Relaxed structures from a DFT study of a neutral Sb atom on Si's site in clean Si(001)-2×1, strained by +1.5% in its plane

They can include metastable forms and reference structures, such as a clean host or a free molecule. Learned potentials proposed many of the starting structures, and made any amorphous part.

A slab (H32SbSi223, net moment 1 μB), relaxed in r2SCAN+rVV10 with the first 64 atoms held:
256
Lattice="15.6054 0 0 0 15.6054 0 0 0 30" pbc="T T F"
H 1.144 1.951 6
H 2.758 1.951 6
H 5.045 1.951 6
H 6.659 1.951 6
H 8.946 1.951 6
H 10.56 1.951 6
H 12.848 1.951 6
H 14.462 1.951 6
H 1.144 5.852 6
H 2.758 5.852 6
H 5.045 5.852 6
H 6.659 5.852 6
H 8.946 5.852 6
H 10.56 5.852 6
H 12.848 5.852 6
H 14.462 5.852 6
H 1.144 9.753 6
H 2.758 9.753 6
H 5.045 9.753 6
H 6.659 9.753 6
H 8.946 9.753 6
H 10.56 9.753 6
H 12.848 9.753 6
H 14.462 9.753 6
H 1.144 13.655 6
H 2.758 13.655 6
H 5.045 13.655 6
H 6.659 13.655 6
H 8.946 13.655 6
H 10.56 13.655 6
H 12.848 13.655 6
H 14.462 13.655 6
Si 0 1.951 6.955
Si 3.901 1.951 6.955
Si 7.803 1.951 6.955
Si 11.704 1.951 6.955
Si 0 5.852 6.955
Si 3.901 5.852 6.955
Si 7.803 5.852 6.955
Si 11.704 5.852 6.955
Si 0 9.753 6.955
Si 3.901 9.753 6.955
Si 7.803 9.753 6.955
Si 11.704 9.753 6.955
Si 0 13.655 6.955
Si 3.901 13.655 6.955
Si 7.803 13.655 6.955
Si 11.704 13.655 6.955
Si 0 0 8.3
Si 3.901 0 8.3
Si 7.803 0 8.3
Si 11.704 0 8.3
Si 0 3.901 8.3
Si 3.901 3.901 8.3
Si 7.803 3.901 8.3
Si 11.704 3.901 8.3
Si 0 7.803 8.3
Si 3.901 7.803 8.3
Si 7.803 7.803 8.3
Si 11.704 7.803 8.3
Si 0 11.704 8.3
Si 3.901 11.704 8.3
Si 7.803 11.704 8.3
Si 11.704 11.704 8.3
Si 1.951 0.001 9.638
Si 5.852 0 9.647
Si 9.754 0 9.638
Si 13.655 0 9.647
Si 1.95 3.901 9.638
Si 5.852 3.901 9.647
Si 9.753 3.901 9.639
Si 13.655 3.901 9.647
Si 1.951 7.803 9.638
Si 5.852 7.803 9.647
Si 9.754 7.803 9.639
Si 13.655 7.803 9.647
Si 1.95 11.703 9.638
Si 5.852 11.704 9.646
Si 9.753 11.704 9.638
Si 13.655 11.704 9.647
Si 1.951 1.952 10.979
Si 5.852 1.951 10.993
Si 9.753 1.951 10.979
Si 13.655 1.951 10.993
Si 1.951 5.852 10.978
Si 5.852 5.852 10.993
Si 9.753 5.852 10.979
Si 13.655 5.852 10.993
Si 1.951 9.753 10.979
Si 5.852 9.753 10.993
Si 9.753 9.753 10.979
Si 13.655 9.753 10.993
Si 1.951 13.655 10.974
Si 5.851 13.655 10.993
Si 9.753 13.655 10.978
Si 13.655 13.655 10.993
Si 7.811 1.95 12.33
Si 0.009 1.951 12.33
Si 3.893 1.952 12.33
Si 11.696 1.951 12.329
Si 0.009 5.852 12.329
Si 3.892 5.852 12.329
Si 7.811 5.852 12.329
Si 11.696 5.852 12.329
Si 0.009 9.753 12.33
Si 3.893 9.753 12.33
Si 7.811 9.753 12.329
Si 11.696 9.754 12.329
Si 0.012 13.655 12.326
Si 3.89 13.655 12.326
Si 7.811 13.655 12.328
Si 11.695 13.655 12.328
Si 7.811 -0.001 13.673
Si 11.689 -0.001 13.672
Si 0.016 3.902 13.674
Si 3.891 3.903 13.675
Si 7.818 3.901 13.672
Si 11.696 3.901 13.674
Si 0.01 7.801 13.675
Si 3.885 7.802 13.674
Si 7.811 7.803 13.674
Si 11.689 7.803 13.672
Si 0.019 11.706 13.67
Si 3.888 11.706 13.671
Si 7.818 11.705 13.672
Si 11.696 11.705 13.673
Si 0.013 15.603 13.671
Si 3.882 15.604 13.67
Si 1.948 0 15.047
Si 1.954 3.902 15.047
Si 5.856 3.901 14.99
Si 9.757 3.899 15.043
Si 13.66 3.901 14.991
Si 1.948 7.802 15.047
Si 5.847 7.803 14.991
Si 9.75 7.805 15.043
Si 13.65 7.803 14.99
Si 1.954 11.704 15.047
Si 5.853 11.709 14.984
Si 9.757 11.706 15.044
Si 13.664 11.71 14.985
Si 5.843 15.599 14.985
Si 9.75 15.603 15.044
Si 13.653 15.6 14.984
Si 5.843 1.944 16.313
Si 13.664 1.943 16.314
Si 5.851 5.851 16.325
Si 13.656 5.853 16.325
Si 5.843 9.761 16.314
Si 13.664 9.76 16.313
Si 5.851 13.654 16.324
Si 13.656 13.656 16.324
Si 9.753 1.949 16.399
Si 1.951 1.952 16.404
Si 1.951 5.852 16.404
Si 9.753 5.852 16.396
Si 1.95 9.752 16.404
Si 9.753 9.755 16.399
Si 1.951 13.655 16.402
Si 9.753 13.655 16.403
Si 7.75 1.933 17.691
Si 11.756 1.933 17.691
Si 15.564 1.948 17.709
Si 3.943 1.95 17.709
Si 3.943 5.85 17.711
Si 7.766 5.852 17.704
Si 11.741 5.852 17.704
Si 15.564 5.854 17.71
Si 3.943 9.756 17.709
Si 7.751 9.771 17.691
Si 11.757 9.771 17.691
Si 15.563 9.753 17.708
Si 3.942 13.652 17.708
Si 7.761 13.655 17.707
Si 11.746 13.654 17.707
Si 15.565 13.657 17.707
Si 3.983 -0.001 19.048
Si 7.696 3.885 19.027
Si 11.769 3.885 19.027
Si 15.522 3.902 19.05
Si 7.738 7.819 19.028
Si 11.811 7.819 19.028
Si 15.523 11.705 19.048
Si 15.571 0 19.057
Si 3.94 3.901 19.058
Si 3.985 7.802 19.05
Si 15.567 7.803 19.058
Si 3.936 11.704 19.057
Si 7.725 11.708 19.056
Si 11.741 11.707 19.056
Si 7.766 15.602 19.056
Si 11.781 15.602 19.056
Si 9.728 3.72 20.171
Si 9.779 7.984 20.172
Si 1.984 -0.001 20.27
Si 1.919 3.898 20.269
Si 1.982 7.805 20.269
Si 1.917 11.704 20.27
Si 9.728 11.726 20.279
Si 9.778 15.583 20.279
Si 5.826 3.896 20.533
Si 13.63 3.897 20.529
Si 5.877 7.808 20.529
Si 13.681 7.808 20.533
Si 5.825 11.706 20.519
Si 13.629 11.707 20.516
Si 5.877 15.603 20.516
Si 13.681 15.603 20.519
Si 1.953 1.949 21.585
Si 9.759 1.891 21.621
Si 1.951 5.851 21.574
Sb 9.753 5.852 21.579
Si 1.948 9.754 21.584
Si 9.747 9.814 21.621
Si 1.95 13.654 21.585
Si 9.753 13.655 21.6
Si 5.855 1.941 21.915
Si 13.656 1.947 21.915
Si 13.675 5.849 21.925
Si 5.832 5.855 21.925
Si 5.851 9.758 21.915
Si 13.652 9.763 21.915
Si 5.854 13.656 21.911
Si 13.653 13.653 21.911
Si 3.781 1.848 23.124
Si 11.591 1.854 23.134
Si 0.125 2.05 23.121
Si 7.921 2.032 23.133
Si 0.141 5.748 23.121
Si 3.761 5.956 23.121
Si 3.776 9.656 23.121
Si 11.586 9.673 23.133
Si 0.12 9.857 23.124
Si 7.915 9.85 23.134
Si 0.121 13.553 23.121
Si 7.922 13.556 23.123
Si 3.78 13.757 23.121
Si 11.585 13.753 23.122
Si 7.806 5.768 23.3
Si 11.701 5.936 23.3
Si 10.707 11.716 23.842
Si 1.002 15.602 23.849
Si 8.8 15.594 23.841
Si 2.899 3.897 23.853
Si 10.74 3.886 23.91
Si 1.002 7.807 23.852
Si 8.767 7.818 23.909
Si 2.898 11.708 23.85
Si 3.225 -0.001 24.535
Si 0.676 3.897 24.539
Si 3.225 7.807 24.536
Si 0.675 11.706 24.538
Si 8.482 11.709 24.532
Si 11.025 15.601 24.53
Si 8.493 3.86 24.571
Si 11.014 7.844 24.569

A slab (H32SbSi223, net moment 1 μB), relaxed in r2SCAN+rVV10 with the first 64 atoms held:
256
Lattice="15.6054 0 0 0 15.6054 0 0 0 30" pbc="T T F"
H 1.144 1.951 6
H 2.758 1.951 6
H 5.045 1.951 6
H 6.659 1.951 6
H 8.946 1.951 6
H 10.56 1.951 6
H 12.848 1.951 6
H 14.462 1.951 6
H 1.144 5.852 6
H 2.758 5.852 6
H 5.045 5.852 6
H 6.659 5.852 6
H 8.946 5.852 6
H 10.56 5.852 6
H 12.848 5.852 6
H 14.462 5.852 6
H 1.144 9.753 6
H 2.758 9.753 6
H 5.045 9.753 6
H 6.659 9.753 6
H 8.946 9.753 6
H 10.56 9.753 6
H 12.848 9.753 6
H 14.462 9.753 6
H 1.144 13.655 6
H 2.758 13.655 6
H 5.045 13.655 6
H 6.659 13.655 6
H 8.946 13.655 6
H 10.56 13.655 6
H 12.848 13.655 6
H 14.462 13.655 6
Si 0 1.951 6.955
Si 3.901 1.951 6.955
Si 7.803 1.951 6.955
Si 11.704 1.951 6.955
Si 0 5.852 6.955
Si 3.901 5.852 6.955
Si 7.803 5.852 6.955
Si 11.704 5.852 6.955
Si 0 9.753 6.955
Si 3.901 9.753 6.955
Si 7.803 9.753 6.955
Si 11.704 9.753 6.955
Si 0 13.655 6.955
Si 3.901 13.655 6.955
Si 7.803 13.655 6.955
Si 11.704 13.655 6.955
Si 0 0 8.3
Si 3.901 0 8.3
Si 7.803 0 8.3
Si 11.704 0 8.3
Si 0 3.901 8.3
Si 3.901 3.901 8.3
Si 7.803 3.901 8.3
Si 11.704 3.901 8.3
Si 0 7.803 8.3
Si 3.901 7.803 8.3
Si 7.803 7.803 8.3
Si 11.704 7.803 8.3
Si 0 11.704 8.3
Si 3.901 11.704 8.3
Si 7.803 11.704 8.3
Si 11.704 11.704 8.3
Si 1.95 0.001 9.638
Si 5.852 0 9.646
Si 9.753 0 9.639
Si 13.655 0 9.647
Si 1.951 3.901 9.638
Si 5.852 3.901 9.647
Si 9.754 3.901 9.639
Si 13.655 3.901 9.647
Si 1.95 7.803 9.638
Si 5.852 7.803 9.647
Si 9.753 7.803 9.639
Si 13.655 7.803 9.647
Si 1.951 11.703 9.638
Si 5.852 11.704 9.647
Si 9.754 11.704 9.639
Si 13.655 11.704 9.646
Si 1.951 1.951 10.979
Si 5.852 1.951 10.993
Si 9.753 1.951 10.979
Si 13.655 1.951 10.993
Si 1.951 5.852 10.978
Si 5.852 5.852 10.993
Si 9.753 5.852 10.979
Si 13.655 5.852 10.993
Si 1.951 9.753 10.979
Si 5.852 9.753 10.993
Si 9.753 9.753 10.979
Si 13.655 9.753 10.993
Si 1.951 13.655 10.974
Si 5.852 13.655 10.993
Si 9.753 13.655 10.978
Si 13.655 13.655 10.993
Si 11.696 1.95 12.33
Si 0.009 1.951 12.33
Si 3.893 1.951 12.33
Si 7.811 1.95 12.33
Si 0.009 5.852 12.329
Si 3.892 5.852 12.329
Si 7.811 5.851 12.33
Si 11.696 5.853 12.33
Si 0.009 9.753 12.33
Si 3.892 9.753 12.33
Si 7.811 9.754 12.33
Si 11.696 9.754 12.33
Si 0.011 13.654 12.326
Si 3.89 13.655 12.326
Si 7.811 13.654 12.328
Si 11.695 13.655 12.328
Si 3.889 -0.001 13.671
Si 7.818 -0.001 13.672
Si 11.696 -0.001 13.674
Si 0.01 3.902 13.674
Si 3.885 3.903 13.674
Si 7.811 3.901 13.674
Si 11.689 3.901 13.673
Si 0.016 7.801 13.674
Si 3.891 7.802 13.675
Si 7.818 7.803 13.673
Si 11.696 7.803 13.674
Si 0.013 11.705 13.671
Si 3.882 11.706 13.67
Si 7.811 11.705 13.674
Si 11.688 11.705 13.672
Si 0.019 15.603 13.67
Si 1.954 0 15.046
Si 1.948 3.902 15.047
Si 5.847 3.901 14.991
Si 9.75 3.899 15.044
Si 13.65 3.901 14.99
Si 1.954 7.802 15.047
Si 5.856 7.803 14.99
Si 9.757 7.805 15.044
Si 13.66 7.803 14.991
Si 1.948 11.704 15.046
Si 5.843 11.71 14.985
Si 9.75 11.707 15.044
Si 13.654 11.709 14.984
Si 5.853 15.6 14.984
Si 9.757 15.603 15.044
Si 13.664 15.599 14.985
Si 5.843 1.943 16.313
Si 13.664 1.944 16.312
Si 5.851 5.853 16.325
Si 13.656 5.851 16.325
Si 5.843 9.76 16.312
Si 13.664 9.761 16.313
Si 5.851 13.656 16.325
Si 13.656 13.654 16.325
Si 9.754 1.949 16.399
Si 1.951 1.952 16.404
Si 1.951 5.852 16.403
Si 9.753 5.852 16.397
Si 1.951 9.752 16.404
Si 9.753 9.755 16.4
Si 1.951 13.655 16.402
Si 9.753 13.655 16.404
Si 3.943 1.948 17.708
Si 7.751 1.934 17.692
Si 11.757 1.933 17.691
Si 15.563 1.951 17.708
Si 3.943 5.853 17.71
Si 7.766 5.852 17.705
Si 11.741 5.852 17.705
Si 15.564 5.85 17.71
Si 3.943 9.753 17.708
Si 7.75 9.771 17.691
Si 11.756 9.77 17.692
Si 15.564 9.756 17.708
Si 3.941 13.657 17.707
Si 7.761 13.655 17.708
Si 11.746 13.654 17.708
Si 15.565 13.653 17.707
Si 15.523 -0.001 19.048
Si 3.984 3.902 19.05
Si 7.738 3.885 19.028
Si 11.81 3.884 19.028
Si 7.696 7.82 19.028
Si 11.769 7.819 19.028
Si 15.522 7.802 19.05
Si 3.983 11.705 19.048
Si 3.937 0 19.056
Si 15.567 3.901 19.057
Si 3.94 7.803 19.057
Si 7.766 11.707 19.056
Si 11.781 11.707 19.056
Si 15.57 11.704 19.056
Si 7.726 15.603 19.057
Si 11.74 15.602 19.056
Si 9.779 3.719 20.172
Si 9.728 7.985 20.172
Si 1.917 -0.001 20.269
Si 1.982 3.898 20.268
Si 1.92 7.806 20.268
Si 1.984 11.704 20.27
Si 9.778 11.725 20.28
Si 9.729 15.584 20.281
Si 5.876 3.896 20.529
Si 13.681 3.896 20.533
Si 5.826 7.808 20.533
Si 13.63 7.808 20.529
Si 5.877 11.707 20.516
Si 13.681 11.706 20.519
Si 5.825 15.603 20.519
Si 13.63 15.603 20.516
Si 1.948 1.949 21.585
Si 9.747 1.891 21.624
Si 1.95 5.852 21.573
Sb 9.754 5.852 21.579
Si 1.953 9.754 21.585
Si 9.759 9.814 21.623
Si 1.95 13.655 21.584
Si 9.753 13.655 21.6
Si 5.85 1.946 21.916
Si 13.651 1.941 21.915
Si 5.832 5.849 21.925
Si 13.675 5.855 21.925
Si 5.855 9.763 21.915
Si 13.656 9.758 21.915
Si 5.855 13.653 21.91
Si 13.652 13.656 21.91
Si 0.12 1.845 23.124
Si 7.914 1.854 23.136
Si 11.586 2.034 23.135
Si 3.776 2.05 23.121
Si 3.759 5.75 23.121
Si 0.142 5.955 23.121
Si 0.124 9.654 23.121
Si 7.92 9.671 23.135
Si 3.781 9.858 23.124
Si 11.592 9.85 23.135
Si 3.781 13.555 23.119
Si 11.584 13.558 23.123
Si 0.12 13.755 23.119
Si 7.922 13.752 23.123
Si 11.701 5.769 23.301
Si 7.806 5.935 23.3
Si 1.002 11.706 23.85
Si 8.799 11.714 23.843
Si 10.707 15.596 23.842
Si 1.004 3.894 23.853
Si 8.768 3.885 23.911
Si 2.898 7.809 23.853
Si 10.739 7.819 23.91
Si 2.899 15.603 23.851
Si 3.227 3.899 24.539
Si 0.675 7.806 24.538
Si 3.226 11.708 24.535
Si 11.024 11.71 24.531
Si 0.673 15.601 24.537
Si 8.482 15.6 24.532
Si 11.015 3.862 24.574
Si 8.492 7.843 24.573

A slab (H32SbSi223, net moment 1 μB), relaxed in r2SCAN+rVV10 with the first 64 atoms held:
256
Lattice="15.6054 0 0 0 15.6054 0 0 0 30" pbc="T T F"
H 1.144 1.951 6
H 2.758 1.951 6
H 5.045 1.951 6
H 6.659 1.951 6
H 8.946 1.951 6
H 10.56 1.951 6
H 12.848 1.951 6
H 14.462 1.951 6
H 1.144 5.852 6
H 2.758 5.852 6
H 5.045 5.852 6
H 6.659 5.852 6
H 8.946 5.852 6
H 10.56 5.852 6
H 12.848 5.852 6
H 14.462 5.852 6
H 1.144 9.753 6
H 2.758 9.753 6
H 5.045 9.753 6
H 6.659 9.753 6
H 8.946 9.753 6
H 10.56 9.753 6
H 12.848 9.753 6
H 14.462 9.753 6
H 1.144 13.655 6
H 2.758 13.655 6
H 5.045 13.655 6
H 6.659 13.655 6
H 8.946 13.655 6
H 10.56 13.655 6
H 12.848 13.655 6
H 14.462 13.655 6
Si 0 1.951 6.955
Si 3.901 1.951 6.955
Si 7.803 1.951 6.955
Si 11.704 1.951 6.955
Si 0 5.852 6.955
Si 3.901 5.852 6.955
Si 7.803 5.852 6.955
Si 11.704 5.852 6.955
Si 0 9.753 6.955
Si 3.901 9.753 6.955
Si 7.803 9.753 6.955
Si 11.704 9.753 6.955
Si 0 13.655 6.955
Si 3.901 13.655 6.955
Si 7.803 13.655 6.955
Si 11.704 13.655 6.955
Si 0 0 8.3
Si 3.901 0 8.3
Si 7.803 0 8.3
Si 11.704 0 8.3
Si 0 3.901 8.3
Si 3.901 3.901 8.3
Si 7.803 3.901 8.3
Si 11.704 3.901 8.3
Si 0 7.803 8.3
Si 3.901 7.803 8.3
Si 7.803 7.803 8.3
Si 11.704 7.803 8.3
Si 0 11.704 8.3
Si 3.901 11.704 8.3
Si 7.803 11.704 8.3
Si 11.704 11.704 8.3
Si 1.951 0 9.639
Si 5.852 0 9.646
Si 9.753 0 9.639
Si 13.655 0 9.644
Si 1.95 3.901 9.639
Si 5.852 3.901 9.646
Si 9.753 3.901 9.639
Si 13.655 3.901 9.646
Si 1.951 7.803 9.639
Si 5.852 7.803 9.646
Si 9.754 7.803 9.639
Si 13.655 7.803 9.646
Si 1.95 11.704 9.639
Si 5.852 11.704 9.646
Si 9.753 11.704 9.639
Si 13.655 11.705 9.646
Si 5.852 1.95 10.993
Si 9.754 1.95 10.979
Si 13.655 1.948 10.99
Si 1.95 1.95 10.98
Si 1.95 5.852 10.979
Si 5.852 5.852 10.993
Si 9.754 5.852 10.979
Si 13.655 5.852 10.992
Si 1.95 9.754 10.979
Si 5.852 9.753 10.993
Si 9.754 9.754 10.979
Si 13.655 9.753 10.992
Si 1.95 13.655 10.979
Si 5.852 13.655 10.993
Si 9.754 13.655 10.979
Si 13.655 13.657 10.99
Si 0.007 1.947 12.328
Si 3.893 1.95 12.33
Si 7.811 1.948 12.33
Si 11.698 1.948 12.328
Si 0.007 5.851 12.33
Si 3.893 5.851 12.329
Si 7.811 5.851 12.329
Si 11.697 5.851 12.329
Si 0.007 9.754 12.33
Si 3.893 9.755 12.329
Si 7.811 9.754 12.329
Si 11.697 9.755 12.329
Si 0.007 13.658 12.328
Si 3.893 13.656 12.33
Si 7.811 13.657 12.33
Si 11.697 13.658 12.328
Si 0.008 0 13.677
Si 3.886 0 13.676
Si 7.811 0 13.678
Si 11.69 0 13.676
Si 0.011 3.898 13.669
Si 3.892 3.9 13.674
Si 7.819 3.9 13.672
Si 11.7 3.898 13.67
Si 0.006 7.802 13.674
Si 3.883 7.803 13.671
Si 7.814 7.802 13.672
Si 11.692 7.803 13.672
Si 0.011 11.707 13.669
Si 3.892 11.706 13.674
Si 7.819 11.705 13.672
Si 11.7 11.708 13.67
Si 1.947 0 15.048
Si 5.846 0 14.994
Si 9.75 0 15.047
Si 13.65 0 14.995
Si 1.948 3.892 15.037
Si 5.857 3.896 14.99
Si 9.763 3.891 15.036
Si 13.66 3.899 14.994
Si 1.945 7.803 15.043
Si 5.847 7.803 14.985
Si 9.752 7.803 15.042
Si 13.65 7.803 14.995
Si 1.948 11.714 15.037
Si 5.857 11.71 14.99
Si 9.763 11.714 15.036
Si 13.66 11.706 14.994
Si 5.851 1.95 16.33
Si 13.656 1.95 16.328
Si 5.852 5.852 16.316
Si 13.654 5.851 16.326
Si 5.852 9.753 16.316
Si 13.654 9.755 16.327
Si 5.852 13.656 16.33
Si 13.656 13.655 16.328
Si 1.949 1.95 16.405
Si 9.755 1.95 16.404
Si 1.934 5.842 16.387
Si 9.77 5.842 16.386
Si 1.934 9.763 16.386
Si 9.77 9.763 16.385
Si 1.949 13.656 16.405
Si 9.755 13.655 16.404
Si 3.941 1.948 17.712
Si 7.763 1.946 17.71
Si 15.566 1.949 17.712
Si 11.745 1.95 17.71
Si 3.929 5.815 17.681
Si 7.775 5.819 17.679
Si 11.747 5.848 17.713
Si 15.562 5.849 17.713
Si 3.929 9.789 17.681
Si 7.775 9.787 17.679
Si 11.747 9.757 17.713
Si 15.562 9.757 17.713
Si 3.941 13.657 17.712
Si 7.762 13.66 17.71
Si 11.745 13.655 17.71
Si 15.565 13.657 17.712
Si 3.827 7.802 18.943
Si 7.923 7.803 18.943
Si 3.978 0 19.06
Si 7.771 0 19.065
Si 11.783 0 19.053
Si 15.574 0 19.058
Si 3.925 3.893 19.067
Si 7.731 3.893 19.06
Si 11.741 3.899 19.058
Si 15.526 3.899 19.056
Si 11.798 7.802 19.055
Si 15.553 7.803 19.055
Si 3.925 11.712 19.067
Si 7.731 11.712 19.061
Si 11.741 11.706 19.058
Si 15.526 11.707 19.056
Si 1.979 0 20.284
Si 9.787 0 20.283
Si 1.915 3.895 20.29
Si 9.729 3.894 20.281
Si 1.935 7.802 20.303
Si 9.822 7.803 20.31
Si 1.915 11.71 20.29
Si 9.729 11.712 20.281
Si 5.879 0 20.524
Si 13.682 0 20.513
Si 5.824 3.858 20.519
Si 13.629 3.9 20.522
Sb 5.882 7.802 20.549
Si 13.681 7.803 20.525
Si 5.824 11.747 20.519
Si 13.629 11.706 20.522
Si 1.949 1.946 21.6
Si 9.755 1.948 21.596
Si 1.951 5.842 21.601
Si 9.749 5.836 21.601
Si 1.951 9.763 21.6
Si 9.749 9.77 21.601
Si 1.949 13.659 21.601
Si 9.755 13.658 21.597
Si 5.851 1.932 21.93
Si 13.656 1.946 21.906
Si 13.658 5.85 21.912
Si 13.658 9.755 21.911
Si 5.851 13.674 21.93
Si 13.656 13.66 21.906
Si 5.844 5.68 22.058
Si 5.844 9.925 22.058
Si 3.772 1.846 23.136
Si 11.59 1.845 23.12
Si 0.115 2.043 23.124
Si 7.931 2.049 23.133
Si 0.121 5.752 23.132
Si 11.585 5.94 23.123
Si 11.585 9.667 23.123
Si 0.121 9.851 23.131
Si 0.114 13.561 23.123
Si 7.931 13.556 23.133
Si 3.773 13.76 23.136
Si 11.591 13.761 23.121
Si 7.959 5.719 23.177
Si 3.742 5.933 23.172
Si 3.741 9.673 23.172
Si 7.96 9.886 23.177
Si 0.992 -0.001 23.849
Si 8.807 -0.001 23.847
Si 2.877 3.878 23.877
Si 10.723 3.888 23.856
Si 0.992 7.802 23.857
Si 8.782 7.802 23.872
Si 2.876 11.729 23.876
Si 10.723 11.719 23.856
Si 3.216 0.001 24.548
Si 11.031 0.001 24.533
Si 0.65 3.891 24.541
Si 11.012 7.803 24.505
Si 0.649 11.712 24.54
Si 8.507 3.87 24.581
Si 3.217 7.803 24.574
Si 8.507 11.734 24.581
